Relaxed crystal structures

Nd3CuO (Cmcm), relaxed in r2SCAN:
{"group": "Cmcm", "cell": {"a": 3.757, "b": 12.455, "c": 9.735}, "sites": [["Nd", "4c", 0, 0.0671, 0.25], ["Nd", "8f", 0, 0.3718, 0.0643], ["Cu", "4c", 0, 0.7504, 0.25], ["O", "4a", 0, 0, 0]]}

IrCuAl3 (P3m1), relaxed in r2SCAN:
{"group": "P3m1", "cell": {"a": 4.178, "c": 5.027}, "sites": [["Al", "1a", 0, 0, 0], ["Al", "1b", "1/3", "2/3", 0.5941], ["Al", "1c", "2/3", "1/3", 0.3064], ["Ir", "1b", "1/3", "2/3", 0.0965], ["Cu", "1c", "2/3", "1/3", 0.7988]]}

Re3OsCu (P-3m1), relaxed in r2SCAN:
{"group": "P-3m1", "cell": {"a": 2.741, "c": 21.686}, "sites": [["Cu", "2d", "1/3", "2/3", 0.0456], ["Re", "2d", "1/3", "2/3", 0.8546], ["Os", "2d", "1/3", "2/3", 0.2425], ["Re", "2d", "1/3", "2/3", 0.6532], ["Re", "2d", "1/3", "2/3", 0.4468]]}

TiW3Cu (P4/nmm), relaxed in r2SCAN:
{"group": "P4/nmm", "origin": 2, "cell": {"a": 3.159, "c": 15.127}, "sites": [["Cu", "2c", 0.25, 0.25, 0.0423], ["Ti", "2c", 0.25, 0.25, 0.8657], ["W", "2c", 0.25, 0.25, 0.2396], ["W", "2c", 0.25, 0.25, 0.6581], ["W", "2c", 0.25, 0.25, 0.4489]]}

TaW3Cu (P4/nmm), relaxed in revTPSS:
{"group": "P4/nmm", "origin": 2, "cell": {"a": 3.169, "c": 15.142}, "sites": [["Cu", "2c", 0.25, 0.25, 0.0401], ["Ta", "2c", 0.25, 0.25, 0.864], ["W", "2c", 0.25, 0.25, 0.2414], ["W", "2c", 0.25, 0.25, 0.6565], ["W", "2c", 0.25, 0.25, 0.4492]]}

Os3PtCu (P-3m1), relaxed in r2SCAN:
{"group": "P-3m1", "cell": {"a": 2.734, "c": 42.904}, "sites": [["Cu", "2d", "1/3", "2/3", 0.0224], ["Pt", "2c", 0, 0, 0.0718], ["Cu", "2d", "1/3", "2/3", 0.8788], ["Pt", "2d", "1/3", "2/3", 0.1709], ["Os", "2d", "1/3", "2/3", 0.7757], ["Os", "2d", "1/3", "2/3", 0.273], ["Os", "2d", "1/3", "2/3", 0.6765], ["Os", "2d", "1/3", "2/3", 0.3744], ["Os", "2d", "1/3", "2/3", 0.5755], ["Os", "2d", "1/3", "2/3", 0.4747]]}

CuBeSi3 (R3m), relaxed in r2SCAN:
{"group": "R3m", "cell": {"a": 3.829, "c": 110.941}, "sites": [["Si", "3a", 0, 0, 0], ["Si", "3a", 0, 0, 0.6756], ["Si", "3a", 0, 0, 0.697], ["Si", "3a", 0, 0, 0.3707], ["Si", "3a", 0, 0, 0.3919], ["Si", "3a", 0, 0, 0.0657], ["Si", "3a", 0, 0, 0.0869], ["Si", "3a", 0, 0, 0.7607], ["Si", "3a", 0, 0, 0.782], ["Si", "3a", 0, 0, 0.4558], ["Si", "3a", 0, 0, 0.477], ["Si", "3a", 0, 0, 0.1508], ["Si", "3a", 0, 0, 0.172], ["Si", "3a", 0, 0, 0.8458], ["Si", "3a", 0, 0, 0.867], ["Si", "3a", 0, 0, 0.5407], ["Si", "3a", 0, 0, 0.562], ["Si", "3a", 0, 0, 0.2372], ["Cu", "3a", 0, 0, 0.9148], ["Be", "3a", 0, 0, 0.589], ["Cu", "3a", 0, 0, 0.2597], ["Be", "3a", 0, 0, 0.9351], ["Cu", "3a", 0, 0, 0.6086], ["Be", "3a", 0, 0, 0.281], ["Cu", "3a", 0, 0, 0.9559], ["Be", "3a", 0, 0, 0.6287], ["Cu", "3a", 0, 0, 0.3019], ["Be", "3a", 0, 0, 0.9779], ["Cu", "3a", 0, 0, 0.6487], ["Be", "3a", 0, 0, 0.3213]]}

CuBeSi3 (Pmm2), no spin, relaxed in r2SCAN:
{"group": "Pmm2", "cell": {"a": 3.837, "b": 3.821, "c": 32.49}, "sites": [["Si", "1a", 0, 0, 0], ["Si", "1c", 0.5, 0, 0.0425], ["Si", "1d", 0.5, 0.5, 0.0842], ["Si", "1b", 0, 0.5, 0.1261], ["Si", "1a", 0, 0, 0.1683], ["Si", "1c", 0.5, 0, 0.2102], ["Si", "1d", 0.5, 0.5, 0.2524], ["Si", "1b", 0, 0.5, 0.2943], ["Si", "1a", 0, 0, 0.3365], ["Si", "1c", 0.5, 0, 0.3784], ["Si", "1d", 0.5, 0.5, 0.4205], ["Si", "1b", 0, 0.5, 0.4625], ["Si", "1a", 0, 0, 0.5046], ["Si", "1c", 0.5, 0, 0.5466], ["Si", "1d", 0.5, 0.5, 0.5887], ["Si", "1b", 0, 0.5, 0.6307], ["Si", "1a", 0, 0, 0.6725], ["Si", "1c", 0.5, 0, 0.7148], ["Cu", "1a", 0, 0, 0.7579], ["Cu", "1d", 0.5, 0.5, 0.7582], ["Be", "1c", 0.5, 0, 0.7974], ["Be", "1b", 0, 0.5, 0.7996], ["Cu", "1a", 0, 0, 0.8386], ["Cu", "1d", 0.5, 0.5, 0.8383], ["Be", "1c", 0.5, 0, 0.8791], ["Be", "1b", 0, 0.5, 0.88], ["Cu", "1a", 0, 0, 0.9218], ["Cu", "1d", 0.5, 0.5, 0.9185], ["Be", "1c", 0.5, 0, 0.9578], ["Be", "1b", 0, 0.5, 0.9601]]}

CuAuSi3 (Pmma), no spin, relaxed in r2SCAN:
{"group": "Pmma", "cell": {"a": 3.846, "b": 3.851, "c": 24.369}, "sites": [["Si", "2e", 0.25, 0, 0.0279], ["Si", "2f", 0.25, 0.5, 0.0836], ["Si", "2f", 0.25, 0.5, 0.8606], ["Si", "2e", 0.25, 0, 0.805], ["Si", "2e", 0.25, 0, 0.251], ["Si", "2f", 0.25, 0.5, 0.3068], ["Au", "2e", 0.25, 0, 0.3964], ["Au", "2f", 0.25, 0.5, 0.6329], ["Cu", "2f", 0.25, 0.5, 0.467], ["Cu", "2e", 0.25, 0, 0.5314]]}

CuBeSi3 (P3m1), no spin, relaxed in r2SCAN:
{"group": "P3m1", "cell": {"a": 3.806, "c": 37.829}, "sites": [["Si", "1a", 0, 0, 0], ["Si", "1b", "1/3", "2/3", 0.0244], ["Si", "1b", "1/3", "2/3", 0.0865], ["Si", "1c", "2/3", "1/3", 0.1077], ["Si", "1c", "2/3", "1/3", 0.1699], ["Si", "1a", 0, 0, 0.1911], ["Si", "1a", 0, 0, 0.2533], ["Si", "1b", "1/3", "2/3", 0.2745], ["Si", "1b", "1/3", "2/3", 0.3367], ["Si", "1c", "2/3", "1/3", 0.3579], ["Si", "1c", "2/3", "1/3", 0.4201], ["Si", "1a", 0, 0, 0.4413], ["Si", "1a", 0, 0, 0.5035], ["Si", "1b", "1/3", "2/3", 0.5247], ["Si", "1b", "1/3", "2/3", 0.5869], ["Si", "1c", "2/3", "1/3", 0.6081], ["Si", "1c", "2/3", "1/3", 0.6704], ["Si", "1a", 0, 0, 0.695], ["Cu", "1b", "1/3", "2/3", 0.7349], ["Be", "1a", 0, 0, 0.7558], ["Cu", "1c", "2/3", "1/3", 0.7767], ["Be", "1b", "1/3", "2/3", 0.794], ["Cu", "1a", 0, 0, 0.8159], ["Be", "1c", "2/3", "1/3", 0.8379], ["Cu", "1b", "1/3", "2/3", 0.8549], ["Be", "1a", 0, 0, 0.8776], ["Cu", "1c", "2/3", "1/3", 0.8982], ["Be", "1b", "1/3", "2/3", 0.916], ["Cu", "1a", 0, 0, 0.9387], ["Be", "1c", "2/3", "1/3", 0.9555]]}

CuBeSi3 (P3m1), relaxed in r2SCAN:
{"group": "P3m1", "cell": {"a": 3.819, "c": 75.277}, "sites": [["Si", "1a", 0, 0, 0], ["Si", "1b", "1/3", "2/3", 0.0121], ["Si", "1b", "1/3", "2/3", 0.0434], ["Si", "1c", "2/3", "1/3", 0.0539], ["Si", "1c", "2/3", "1/3", 0.0852], ["Si", "1a", 0, 0, 0.0958], ["Si", "1a", 0, 0, 0.1271], ["Si", "1b", "1/3", "2/3", 0.1376], ["Si", "1b", "1/3", "2/3", 0.1689], ["Si", "1c", "2/3", "1/3", 0.1795], ["Si", "1c", "2/3", "1/3", 0.2108], ["Si", "1a", 0, 0, 0.2214], ["Si", "1a", 0, 0, 0.2527], ["Si", "1b", "1/3", "2/3", 0.2632], ["Si", "1b", "1/3", "2/3", 0.2945], ["Si", "1c", "2/3", "1/3", 0.3051], ["Si", "1c", "2/3", "1/3", 0.3364], ["Si", "1a", 0, 0, 0.347], ["Si", "1a", 0, 0, 0.3783], ["Si", "1b", "1/3", "2/3", 0.3888], ["Si", "1b", "1/3", "2/3", 0.4201], ["Si", "1c", "2/3", "1/3", 0.4307], ["Si", "1c", "2/3", "1/3", 0.462], ["Si", "1a", 0, 0, 0.4726], ["Si", "1a", 0, 0, 0.5039], ["Si", "1b", "1/3", "2/3", 0.5144], ["Si", "1b", "1/3", "2/3", 0.5457], ["Si", "1c", "2/3", "1/3", 0.5563], ["Si", "1c", "2/3", "1/3", 0.5876], ["Si", "1a", 0, 0, 0.5982], ["Si", "1a", 0, 0, 0.6295], ["Si", "1b", "1/3", "2/3", 0.64], ["Si", "1b", "1/3", "2/3", 0.6714], ["Si", "1c", "2/3", "1/3", 0.6819], ["Si", "1c", "2/3", "1/3", 0.7132], ["Si", "1a", 0, 0, 0.7253], ["Cu", "1b", "1/3", "2/3", 0.7451], ["Be", "1a", 0, 0, 0.7559], ["Cu", "1c", "2/3", "1/3", 0.7656], ["Be", "1b", "1/3", "2/3", 0.7748], ["Cu", "1a", 0, 0, 0.7858], ["Be", "1c", "2/3", "1/3", 0.7961], ["Cu", "1b", "1/3", "2/3", 0.8055], ["Be", "1a", 0, 0, 0.8162], ["Cu", "1c", "2/3", "1/3", 0.8266], ["Be", "1b", "1/3", "2/3", 0.8362], ["Cu", "1a", 0, 0, 0.8467], ["Be", "1c", "2/3", "1/3", 0.8571], ["Cu", "1b", "1/3", "2/3", 0.8668], ["Be", "1a", 0, 0, 0.8774], ["Cu", "1c", "2/3", "1/3", 0.8878], ["Be", "1b", "1/3", "2/3", 0.8973], ["Cu", "1a", 0, 0, 0.9079], ["Be", "1c", "2/3", "1/3", 0.9184], ["Cu", "1b", "1/3", "2/3", 0.9279], ["Be", "1a", 0, 0, 0.9388], ["Cu", "1c", "2/3", "1/3", 0.9488], ["Be", "1b", "1/3", "2/3", 0.9586], ["Cu", "1a", 0, 0, 0.9692], ["Be", "1c", "2/3", "1/3", 0.9776]]}

CuGe3Si (P-3m1), relaxed in SCAN:
{"group": "P-3m1", "cell": {"a": 3.983, "c": 28.603}, "sites": [["Cu", "2d", "1/3", "2/3", 0.0237], ["Cu", "2c", 0, 0, 0.0461], ["Si", "2d", "1/3", "2/3", 0.9387], ["Ge", "2d", "1/3", "2/3", 0.8549], ["Ge", "2d", "1/3", "2/3", 0.1744], ["Ge", "2d", "1/3", "2/3", 0.2602], ["Si", "2c", 0, 0, 0.287], ["Ge", "2c", 0, 0, 0.3708], ["Ge", "2d", "1/3", "2/3", 0.6001], ["Ge", "2d", "1/3", "2/3", 0.5144]]}

CuGe3Si (P-3m1), relaxed in SCAN:
{"group": "P-3m1", "cell": {"a": 3.97, "c": 43.383}, "sites": [["Cu", "2d", "1/3", "2/3", 0.008], ["Cu", "2c", 0, 0, 0.0317], ["Cu", "2d", "1/3", "2/3", 0.9506], ["Si", "2d", "1/3", "2/3", 0.0614], ["Ge", "2d", "1/3", "2/3", 0.1166], ["Ge", "2c", 0, 0, 0.136], ["Ge", "2c", 0, 0, 0.1927], ["Si", "2d", "1/3", "2/3", 0.7896], ["Ge", "2d", "1/3", "2/3", 0.7343], ["Ge", "2d", "1/3", "2/3", 0.2849], ["Ge", "2d", "1/3", "2/3", 0.3414], ["Ge", "2c", 0, 0, 0.3606], ["Si", "2c", 0, 0, 0.4159], ["Ge", "2d", "1/3", "2/3", 0.5663], ["Ge", "2d", "1/3", "2/3", 0.5096]]}

Cu5Ge5Si2 (P-3m1), no spin, relaxed in r2SCAN:
{"group": "P-3m1", "cell": {"a": 4.012, "c": 29.479}, "sites": [["Cu", "2d", "1/3", "2/3", 0.0164], ["Cu", "2c", 0, 0, 0.0481], ["Si", "2d", "1/3", "2/3", 0.9353], ["Cu", "2d", "1/3", "2/3", 0.0999], ["Cu", "2c", 0, 0, 0.1606], ["Cu", "2d", "1/3", "2/3", 0.8542], ["Si", "2d", "1/3", "2/3", 0.1811], ["Ge", "2d", "1/3", "2/3", 0.2625], ["Ge", "2c", 0, 0, 0.2909], ["Ge", "2c", 0, 0, 0.3745], ["Ge", "2d", "1/3", "2/3", 0.5975], ["Ge", "2d", "1/3", "2/3", 0.514]]}

CuGeSi3 (P-3m1), relaxed in SCAN:
{"group": "P-3m1", "cell": {"a": 3.906, "c": 70.013}, "sites": [["Cu", "2d", "1/3", "2/3", 0.007], ["Cu", "2c", 0, 0, 0.0212], ["Si", "2d", "1/3", "2/3", 0.9728], ["Cu", "2d", "1/3", "2/3", 0.0425], ["Cu", "2c", 0, 0, 0.0672], ["Cu", "2d", "1/3", "2/3", 0.939], ["Si", "2d", "1/3", "2/3", 0.0769], ["Si", "2d", "1/3", "2/3", 0.1104], ["Si", "2c", 0, 0, 0.1212], ["Ge", "2c", 0, 0, 0.1556], ["Si", "2d", "1/3", "2/3", 0.8329], ["Si", "2d", "1/3", "2/3", 0.7995], ["Ge", "2d", "1/3", "2/3", 0.212], ["Si", "2d", "1/3", "2/3", 0.2463], ["Si", "2c", 0, 0, 0.2571], ["Si", "2c", 0, 0, 0.2906], ["Ge", "2d", "1/3", "2/3", 0.6978], ["Si", "2d", "1/3", "2/3", 0.6633], ["Si", "2c", 0, 0, 0.3474], ["Ge", "2c", 0, 0, 0.3817], ["Si", "2d", "1/3", "2/3", 0.3932], ["Si", "2d", "1/3", "2/3", 0.4267], ["Si", "2d", "1/3", "2/3", 0.5625], ["Ge", "2d", "1/3", "2/3", 0.5282], ["Si", "2c", 0, 0, 0.4833]]}

CuGe3Si (P-3m1), relaxed in SCAN:
{"group": "P-3m1", "cell": {"a": 3.971, "c": 71.62}, "sites": [["Cu", "2d", "1/3", "2/3", 0.0067], ["Cu", "2c", 0, 0, 0.0203], ["Si", "2d", "1/3", "2/3", 0.9736], ["Cu", "2d", "1/3", "2/3", 0.0409], ["Cu", "2c", 0, 0, 0.0649], ["Cu", "2d", "1/3", "2/3", 0.9406], ["Si", "2d", "1/3", "2/3", 0.0741], ["Ge", "2d", "1/3", "2/3", 0.1074], ["Ge", "2c", 0, 0, 0.1191], ["Ge", "2c", 0, 0, 0.1533], ["Ge", "2d", "1/3", "2/3", 0.8349], ["Si", "2d", "1/3", "2/3", 0.8012], ["Ge", "2c", 0, 0, 0.2097], ["Ge", "2c", 0, 0, 0.2439], ["Ge", "2d", "1/3", "2/3", 0.2556], ["Ge", "2d", "1/3", "2/3", 0.2902], ["Si", "2c", 0, 0, 0.301], ["Ge", "2c", 0, 0, 0.3344], ["Ge", "2d", "1/3", "2/3", 0.6539], ["Ge", "2d", "1/3", "2/3", 0.6194], ["Ge", "2c", 0, 0, 0.3923], ["Ge", "2c", 0, 0, 0.4265], ["Si", "2d", "1/3", "2/3", 0.4374], ["Ge", "2d", "1/3", "2/3", 0.4712], ["Ge", "2c", 0, 0, 0.4829]]}

CuGe3Si (P-3m1), relaxed in r2SCAN:
{"group": "P-3m1", "cell": {"a": 3.986, "c": 71.699}, "sites": [["Cu", "2d", "1/3", "2/3", 0.0068], ["Cu", "2c", 0, 0, 0.02], ["Si", "2d", "1/3", "2/3", 0.9733], ["Cu", "2d", "1/3", "2/3", 0.0413], ["Cu", "2c", 0, 0, 0.0664], ["Cu", "2d", "1/3", "2/3", 0.9401], ["Si", "2d", "1/3", "2/3", 0.0749], ["Ge", "2d", "1/3", "2/3", 0.1082], ["Ge", "2c", 0, 0, 0.12], ["Ge", "2c", 0, 0, 0.1543], ["Ge", "2d", "1/3", "2/3", 0.834], ["Si", "2d", "1/3", "2/3", 0.8005], ["Ge", "2d", "1/3", "2/3", 0.2103], ["Ge", "2d", "1/3", "2/3", 0.2449], ["Ge", "2d", "1/3", "2/3", 0.7435], ["Ge", "2d", "1/3", "2/3", 0.7092], ["Si", "2c", 0, 0, 0.3015], ["Ge", "2c", 0, 0, 0.335], ["Ge", "2d", "1/3", "2/3", 0.3466], ["Ge", "2d", "1/3", "2/3", 0.3808], ["Ge", "2d", "1/3", "2/3", 0.6076], ["Ge", "2d", "1/3", "2/3", 0.573], ["Si", "2d", "1/3", "2/3", 0.4378], ["Ge", "2d", "1/3", "2/3", 0.4713], ["Ge", "2c", 0, 0, 0.4829]]}

CuGe3Si (R-3m), relaxed in r2SCAN:
{"group": "R-3m", "cell": {"a": 3.985, "c": 214.649}, "sites": [["Cu", "6c", 0, 0, 0.3356], ["Cu", "6c", 0, 0, 0.0066], ["Si", "6c", 0, 0, 0.6756], ["Cu", "6c", 0, 0, 0.3471], ["Cu", "6c", 0, 0, 0.0221], ["Cu", "6c", 0, 0, 0.6867], ["Si", "6c", 0, 0, 0.3583], ["Ge", "6c", 0, 0, 0.3695], ["Ge", "6c", 0, 0, 0.04], ["Ge", "6c", 0, 0, 0.0515], ["Ge", "6c", 0, 0, 0.722], ["Si", "6c", 0, 0, 0.7332], ["Ge", "6c", 0, 0, 0.4035], ["Ge", "6c", 0, 0, 0.4149], ["Ge", "6c", 0, 0, 0.0855], ["Ge", "6c", 0, 0, 0.0969], ["Si", "6c", 0, 0, 0.7672], ["Ge", "6c", 0, 0, 0.7784], ["Ge", "6c", 0, 0, 0.4489], ["Ge", "6c", 0, 0, 0.4603], ["Ge", "6c", 0, 0, 0.1308], ["Ge", "6c", 0, 0, 0.1423], ["Si", "6c", 0, 0, 0.8126], ["Ge", "6c", 0, 0, 0.8237], ["Ge", "6c", 0, 0, 0.4943]]}
